Relaxed point defects in Y3As2Te (P-3m1)

Each is one defect in a periodic cell, named by the atoms that it adds and removes. Nearby atoms may have rearranged, and its site needn't be the most stable one. Unless it was free, the lattice is the bulk crystal's, which may come from another functional.

One interstitial H atom (As16HTe8Y24), relaxed in r2SCAN+rVV10 with the lattice free:
49
Lattice="4.1631 7.2106 0 0 -14.4213 0 0 28.8425 -20.7733" pbc="T T T"
Y 2.087 25.231 -20.718
As 0.099 19.277 -19.195
As 2.087 22.719 -19.195
As 4.074 33.698 -19.195
As 2.087 30.038 -19.063
H 2.087 25.231 -18.212
Y 0.149 24.112 -17.658
Y 4.025 24.112 -17.658
Y 2.087 27.469 -17.658
Y 2.087 20.424 -17.59
Te 0.024 14.426 -15.612
Te 2.087 18 -15.612
Te 4.15 28.847 -15.612
Te 2.087 10.81 -15.437
Y 0.026 4.813 -13.553
Y 2.087 8.382 -13.553
Y 2.087 15.617 -13.574
Y 4.147 19.235 -13.553
As 0.007 2.397 -12.053
As 0.004 9.607 -12.053
As 2.087 13.215 -12.053
As 2.087 6.003 -12.03
Y 2.087 10.81 -10.392
Y 0.014 14.42 -10.385
Y 4.159 14.42 -10.385
Y 2.087 18.01 -10.385
As 0.006 4.802 -8.731
As 2.087 8.405 -8.731
As 0.004 12.012 -8.731
As 2.087 15.617 -8.72
Y 0.001 2.4 -7.223
Y 2.087 6.003 -7.226
Y 0.009 9.61 -7.223
Y 2.087 13.209 -7.223
Te 0.006 -0.006 -5.211
Te 2.087 3.599 -5.211
Te 0.005 7.205 -5.211
Te 2.087 10.81 -5.204
Y 0.007 -9.619 -3.195
Y 2.087 -6.017 -3.195
Y 0.004 -2.409 -3.195
Y 2.087 1.196 -3.207
As 2.087 -8.418 -1.697
As 0.015 -4.807 -1.688
As 4.159 -4.807 -1.688
As 2.087 -1.219 -1.688
Y 0.027 0.006 -0.025
Y 4.147 0.006 -0.025
Y 2.087 3.574 -0.025

One interstitial He atom (As24HeTe12Y36), relaxed in r2SCAN+rVV10 with the lattice free:
73
Lattice="0.0006 -0.0003 10.3845 12.497 7.2146 0.0005 -0.0005 14.43 -0.0005" pbc="T T T"
As 0.003 4.803 1.632
As 4.165 4.802 1.634
As 2.084 8.415 1.635
As 6.25 8.407 1.641
As 10.413 8.403 1.633
As 4.17 12.015 1.634
As 8.339 12.01 1.635
As 2.083 15.622 1.58
As 6.251 15.619 1.634
As 10.415 15.622 1.641
As 8.326 19.225 1.635
As 12.495 19.23 1.634
Y 2.084 6.022 3.133
Y 6.247 6.002 3.142
Y 0 9.612 3.141
Y 4.169 9.612 3.142
Y 8.334 9.607 3.141
Y 12.473 9.624 3.115
Y 2.084 13.191 3.115
Y 6.267 13.207 3.133
Y 10.418 13.217 3.141
Y 4.189 16.838 3.115
Y 8.331 16.822 3.142
Y 10.398 20.422 3.133
He 2.092 15.617 4.238
Te 2.084 3.68 5.195
Te 0 7.213 5.168
Te 4.169 7.213 5.168
Te 8.325 7.201 5.168
Te 2.084 10.817 5.168
Te 6.257 10.805 5.168
Te 10.42 10.809 5.168
Te 4.243 14.375 5.198
Te 8.342 14.416 5.168
Te 6.245 18.024 5.168
Te 10.409 18.021 5.168
Te 12.426 21.593 5.195
Y 4.177 4.815 7.204
Y 2.085 8.409 7.194
Y 6.25 8.407 7.197
Y 10.398 8.407 7.205
Y 4.177 11.998 7.205
Y 8.335 12.013 7.195
Y 12.489 12.03 7.205
Y 2.085 15.621 7.21
Y 6.269 15.621 7.205
Y 10.416 15.621 7.197
Y 8.33 19.228 7.194
Y 12.49 19.213 7.204
As -0.001 2.396 8.689
As 2.085 6.01 8.7
As 6.254 6.004 8.702
As 0.001 9.605 8.702
As 4.168 9.604 8.702
As 8.328 9.611 8.702
As 2.084 13.213 8.689
As 6.258 13.212 8.701
As 10.412 13.22 8.702
As 4.17 16.826 8.689
As 8.338 16.826 8.702
As 10.408 20.427 8.7
Y 2.085 3.603 10.346
Y 4.173 14.416 10.346
Y 12.493 21.631 10.346
Y 0 7.21 10.361
Y 4.169 7.209 10.362
Y 8.328 7.203 10.362
Y 2.085 10.809 10.357
Y 6.254 10.807 10.362
Y 10.413 10.813 10.357
Y 8.338 14.418 10.362
Y 6.253 18.028 10.357
Y 10.412 18.023 10.362

One interstitial C atom (As24CTe12Y36), relaxed in r2SCAN+rVV10 with the lattice free:
73
Lattice="0 0 10.4332 12.4915 7.2119 0 -12.4915 7.2119 0" pbc="T T T"
Y -6.231 3.602 0.013
Y -2.076 3.607 0.007
Y 6.243 3.607 0.007
Y -4.149 7.207 0.013
Y 0.002 7.231 0.013
Y 4.165 7.231 0.013
Y 8.316 7.207 0.013
Y -2.094 10.814 0.013
Y 2.083 10.826 0.007
As 2.083 1.206 1.261
As -2.07 1.196 1.68
As -8.323 4.825 1.68
As -4.149 4.804 1.684
As 0.015 4.807 1.68
As 4.152 4.807 1.68
As 8.316 4.804 1.684
As -6.255 8.408 1.68
As -2.08 8.418 1.689
As 2.083 8.433 1.684
As 6.247 8.418 1.689
As -0.001 12.037 1.68
C 2.083 1.206 3.207
Y 0.147 2.324 3.208
Y 4.02 2.324 3.208
Y -4.152 2.397 3.192
Y -6.232 6.007 3.195
Y -2.066 6.01 3.192
Y 2.083 6.027 3.195
Y 6.233 6.01 3.192
Y 10.399 6.007 3.195
Y -10.408 6.182 3.208
Y -4.173 9.609 3.192
Y -0.002 9.634 3.192
Y 4.169 9.634 3.192
Te -6.224 3.599 5.224
Te -2.052 3.593 5.211
Te 6.219 3.593 5.211
Te -4.143 7.203 5.224
Te 0.003 7.238 5.224
Te 4.164 7.238 5.224
Te 8.31 7.203 5.224
Te -2.101 10.811 5.224
Te 2.083 10.854 5.211
Te 2.083 3.705 5.316
Te -8.243 7.168 5.316
Te 12.41 7.168 5.316
Y 2.083 1.206 7.214
Y -4.125 4.79 7.24
Y 8.292 4.79 7.24
Y 2.083 8.46 7.24
Y -0.007 4.842 7.256
Y 4.174 4.842 7.256
Y -6.213 8.41 7.256
Y -2.08 8.418 7.259
Y 6.247 8.418 7.259
Y 10.38 8.41 7.256
Y -0.02 12 7.256
Y 4.187 12 7.256
As -0.01 2.414 8.736
As 4.177 2.414 8.736
As 2.083 13.212 8.736
As -4.167 2.408 8.782
As -6.198 5.987 8.753
As -2.083 6.018 8.782
As 6.25 6.018 8.782
As 10.365 5.987 8.753
As 2.083 6.067 8.753
As -4.157 9.62 8.782
As -0.001 9.615 8.782
As 4.168 9.615 8.782
Y 2.083 3.695 10.373
Y -8.252 7.173 10.373
Y 12.419 7.173 10.373

One interstitial B atom (As24BTe12Y36), relaxed in r2SCAN+rVV10 with the lattice free:
73
Lattice="-0.0293 -0.017 10.4378 0.0708 14.3542 -0.0237 -12.4665 7.1158 0.0238" pbc="T T T"
Y -10.315 10.74 0.02
Y -12.37 14.3 0.02
Y -8.264 14.297 0.008
Y -4.109 14.276 0.015
Y -6.205 17.906 0.015
Y -2.19 3.491 0.179
As -2.029 8.359 1.639
As 0.049 11.982 1.637
As -4.208 4.768 1.725
As -10.36 8.312 1.663
As -6.183 8.3 1.661
As -12.431 11.892 1.68
As -8.248 11.908 1.675
As -4.103 11.893 1.683
As -10.325 15.506 1.675
As -6.202 15.488 1.685
As -2.022 15.458 1.701
As -8.265 19.103 1.683
Y -10.419 5.94 3.217
Y -6.255 5.939 3.235
Y -2.053 5.974 3.161
Y -12.437 9.483 3.185
Y -8.254 9.494 3.162
Y -4.112 9.494 3.193
Y -10.338 13.1 3.181
Y -6.178 13.1 3.202
Y -2.032 13.1 3.211
Y -12.418 16.708 3.162
Y -8.258 16.702 3.202
Y -4.122 16.689 3.179
Te -2.067 3.562 5.023
Te -0.05 0.018 5.246
Te -4.127 7.081 5.246
Te -10.291 10.669 5.162
Te -6.189 10.692 5.22
Te -2.038 10.701 5.227
Te -8.276 14.29 5.215
Te -4.099 14.322 5.245
Te -12.419 14.356 5.162
Te -10.348 17.897 5.22
Te -6.16 17.892 5.245
Te -8.336 7.133 5.251
Y -12.33 11.949 7.025
Y -2.03 8.284 7.246
Y 0.027 11.968 7.237
Y -2.152 1.409 7.308
Y -3.973 4.564 7.308
Y -8.332 4.737 7.279
Y -10.425 8.349 7.269
Y -6.207 8.288 7.26
Y -8.264 11.895 7.251
Y -4.111 11.903 7.255
Y -10.345 15.498 7.251
Y -6.225 15.475 7.258
B -1.66 3.797 8.227
As -2.051 13.181 8.727
As -0.037 2.54 8.807
As -1.937 5.83 8.807
As -10.43 5.94 8.778
As -6.195 5.882 8.751
As -8.302 9.498 8.763
As -4.118 9.484 8.754
As -10.343 13.097 8.751
As -6.208 13.074 8.774
As -12.439 16.664 8.763
As -8.295 16.69 8.774
As -4.277 16.599 8.879
Y -0.051 -0.002 10.436
Y -8.315 7.103 10.432
Y -4.145 7.089 10.436
Y -6.205 10.677 10.435
Y -2.053 10.735 10.408
Y -10.37 17.89 10.435

One interstitial N atom (As24NTe12Y36), relaxed in r2SCAN+rVV10 with the lattice free:
73
Lattice="0 0 10.4198 12.4831 7.2071 0 -12.4831 7.2071 0" pbc="T T T"
Y -6.231 3.606 0.01
Y -2.076 3.606 0.006
Y 6.24 3.606 0.006
Y -4.154 7.203 0.01
Y 0.005 7.219 0.01
Y 4.159 7.219 0.01
Y 8.318 7.203 0.01
Y -2.088 10.813 0.01
Y 2.082 10.817 0.006
As 2.082 1.205 1.257
As -2.061 1.202 1.68
As -8.327 4.825 1.68
As -4.149 4.802 1.681
As 0.013 4.795 1.68
As 4.151 4.795 1.68
As 8.313 4.802 1.681
As -6.258 8.409 1.68
As -2.079 8.412 1.682
As 2.082 8.424 1.681
As 6.243 8.412 1.682
As 0.008 12.032 1.68
N 2.082 1.205 3.176
Y 0.16 2.315 3.178
Y 4.005 2.315 3.178
Y -4.15 2.397 3.186
Y -6.233 6.005 3.184
Y -2.066 6.006 3.186
Y 2.082 6.018 3.184
Y 6.231 6.006 3.186
Y 10.397 6.005 3.184
Y -10.401 6.192 3.178
Y -4.169 9.604 3.186
Y -0.001 9.626 3.186
Y 4.165 9.626 3.186
Te -6.221 3.598 5.213
Te -2.031 3.58 5.187
Te 6.195 3.58 5.187
Te -4.142 7.199 5.213
Te 0.003 7.231 5.213
Te 4.161 7.231 5.213
Te 8.306 7.199 5.213
Te -2.098 10.805 5.213
Te 2.082 10.869 5.187
Te 2.082 3.686 5.3
Te -8.252 7.171 5.3
Te 12.416 7.171 5.3
Y 2.082 1.205 7.232
Y -4.117 4.784 7.223
Y -0.012 4.835 7.249
Y 4.176 4.835 7.249
Y 8.281 4.784 7.223
Y -6.21 8.411 7.249
Y 10.374 8.411 7.249
Y 2.082 8.461 7.223
Y -0.014 11.99 7.249
Y 4.178 11.99 7.249
Y -2.079 8.412 7.252
Y 6.243 8.412 7.252
As -0.009 2.412 8.739
As 4.173 2.412 8.739
As -6.186 5.978 8.731
As 10.35 5.978 8.731
As 2.082 6.072 8.731
As 2.082 13.205 8.739
As -4.165 2.405 8.767
As -2.081 6.015 8.767
As 6.245 6.015 8.767
As -4.154 9.612 8.767
As -0.002 9.608 8.767
As 4.166 9.608 8.767
Y 2.082 3.72 10.346
Y -8.222 7.154 10.346
Y 12.386 7.154 10.346
